Relaxed surfaces of LaAu3In4 (P4/mmm)

Miller indices refer to the conventional cell with roughly a = 4.5 Å, c = 9.3 Å. A slab's termination, or an adsorbate's site, needn't be the most stable one. Unless it was free, the lattice is the bulk crystal's, which may come from another functional.

A (112) slab (12 Au, 16 In and 4 La atoms), relaxed in PBEsol:
32
Lattice="6.3419 0 0 0 11.234 0 0 0 24.9833" pbc="T T F"
In 1.668 2.323 7.995
In 4.674 2.323 7.995
Au 0 0.126 8.448
Au 0 4.468 8.407
In 1.667 9.165 8.684
In 4.675 9.165 8.684
La 3.171 5.752 8.989
Au 0 6.996 9.29
Au 3.171 2.993 10.428
In 1.581 0.694 10.683
In 4.761 0.694 10.683
Au 3.171 9.693 11.163
La 0 4.081 11.376
In 1.574 7.452 11.548
In 4.768 7.452 11.548
Au 3.171 5.171 12.046
Au 0 1.187 12.938
In 1.597 10.14 13.435
In 4.745 10.14 13.435
La 3.171 2.276 13.608
Au 0 7.899 13.821
In 1.59 5.663 14.3
In 4.752 5.663 14.3
Au 0 3.364 14.555
Au 3.171 10.596 15.694
La 0 0.606 15.994
In 1.504 8.426 16.3
In 4.838 8.426 16.3
Au 3.171 6.232 16.536
Au 3.171 1.889 16.577
In 1.503 4.034 16.988
In 4.839 4.034 16.988

A (111) slab (24 Au, 32 In and 8 La atoms), relaxed in PBEsol:
64
Lattice="6.3419 0 0 0 19.5999 0 0 0 27.6414" pbc="T T F"
Au 0 3.874 8.048
In 1.701 1.861 8.491
In 4.64 1.861 8.491
In 1.554 12.101 8.719
In 4.788 12.101 8.719
Au 0 17.062 9.425
Au 3.171 7.581 9.481
In 1.559 5.437 9.59
In 4.783 5.437 9.59
In 1.712 14.983 9.623
In 4.63 14.983 9.623
La 3.171 18.445 9.675
Au 0 0.073 9.777
La 0 8.927 9.785
Au 3.171 10.175 9.857
Au 3.171 3.357 10.573
Au 0 13.164 10.937
In 1.613 1.299 11.665
In 4.729 1.299 11.665
Au 0 6.55 11.755
Au 3.171 16.25 11.823
In 1.581 11.12 11.915
In 4.761 11.12 11.915
La 0 17.543 12.441
La 3.171 7.884 12.519
In 1.593 4.45 12.632
In 4.749 4.45 12.632
Au 3.171 18.779 12.755
Au 0 8.991 12.939
In 1.613 14.235 12.884
In 4.728 14.235 12.884
Au 0 2.354 13.67
Au 3.171 12.115 13.972
Au 3.171 5.479 14.703
In 1.558 0.234 14.758
In 4.784 0.234 14.758
Au 0 15.291 14.886
In 1.578 10.02 15.01
In 4.764 10.02 15.01
La 0 6.586 15.123
La 3.171 16.526 15.2
In 1.59 3.35 15.726
In 4.752 3.35 15.726
Au 0 17.82 15.818
Au 3.171 7.92 15.886
In 1.558 13.171 15.977
In 4.784 13.171 15.977
Au 3.171 1.306 16.704
Au 0 11.113 17.069
Au 0 4.295 17.785
La 3.171 5.543 17.857
Au 3.171 14.396 17.865
La 0 15.625 17.966
In 1.459 19.087 18.018
In 4.883 19.087 18.018
In 1.612 9.033 18.052
In 4.73 9.033 18.052
Au 0 6.888 18.16
Au 3.171 17.008 18.217
In 1.617 2.369 18.922
In 4.725 2.369 18.922
In 1.47 12.609 19.15
In 4.872 12.609 19.15
Au 3.171 10.596 19.594

A (100) slab (9 Au, 12 In and 3 La atoms), relaxed in PBEsol with the first 8 atoms held:
24
Lattice="4.4844 0 0 0 9.2728 0 0 0 26.851" pbc="T T F"
Au 2.242 1.321 12.304
In 0 2.954 12.304
In 0 6.319 12.304
Au 2.242 7.952 12.304
La 0 0 14.547
In 2.242 2.954 14.547
Au 0 4.636 14.547
In 2.242 6.319 14.547
In 0 3.022 7.607
In 0 6.251 7.607
Au 2.242 1.333 8.013
Au 2.242 7.94 8.013
Au 0 4.636 10.034
La 0 0 10.054
In 2.242 3.03 10.099
In 2.242 6.242 10.099
Au 2.242 1.353 16.82
In 0 3.026 16.845
In 0 6.247 16.845
Au 2.242 7.92 16.82
La 0 0 18.591
Au 0 4.636 19.129
In 2.242 2.913 19.278
In 2.242 6.359 19.278

A (101) slab (18 Au, 24 In and 6 La atoms), relaxed in PBEsol with the first 18 atoms held:
48
Lattice="4.4844 0 0 0 20.6004 0 0 0 27.7512" pbc="T T F"
La 0 8.348 11.857
La 0 18.648 11.857
In 0 4.712 12.589
In 0 15.012 12.589
In 2.242 0.707 13.143
In 2.242 11.007 13.143
Au 2.242 6.183 13.301
Au 2.242 16.483 13.301
Au 0 2.222 13.876
Au 0 12.522 13.876
Au 2.242 8.561 14.451
Au 2.242 18.861 14.451
In 2.242 3.736 14.608
In 2.242 14.036 14.608
In 0 10.031 15.162
In 0 20.331 15.162
La 0 6.395 15.894
La 0 16.696 15.894
In 0 16.998 8.425
La 0 20.538 8.372
In 0 6.636 8.606
In 2.242 2.58 8.709
In 2.242 13.045 9.081
Au 2.242 18.438 9.147
Au 0 3.991 9.581
Au 2.242 7.952 9.694
Au 0 14.552 9.745
Au 2.242 10.518 10.441
Au 2.242 0.205 10.463
In 2.242 16.034 10.534
In 2.242 5.331 10.551
In 0 12.043 11.04
In 0 1.748 11.157
In 0 2.695 16.595
In 0 13 16.711
In 2.242 9.009 17.217
In 2.242 19.713 17.201
Au 2.242 4.238 17.288
Au 2.242 14.525 17.311
Au 0 10.492 18.007
Au 2.242 17.091 18.057
Au 0 0.452 18.17
Au 2.242 6.605 18.604
In 2.242 11.998 18.67
In 2.242 1.863 19.042
In 0 18.408 19.145
In 0 8.045 19.326
La 0 4.505 19.379
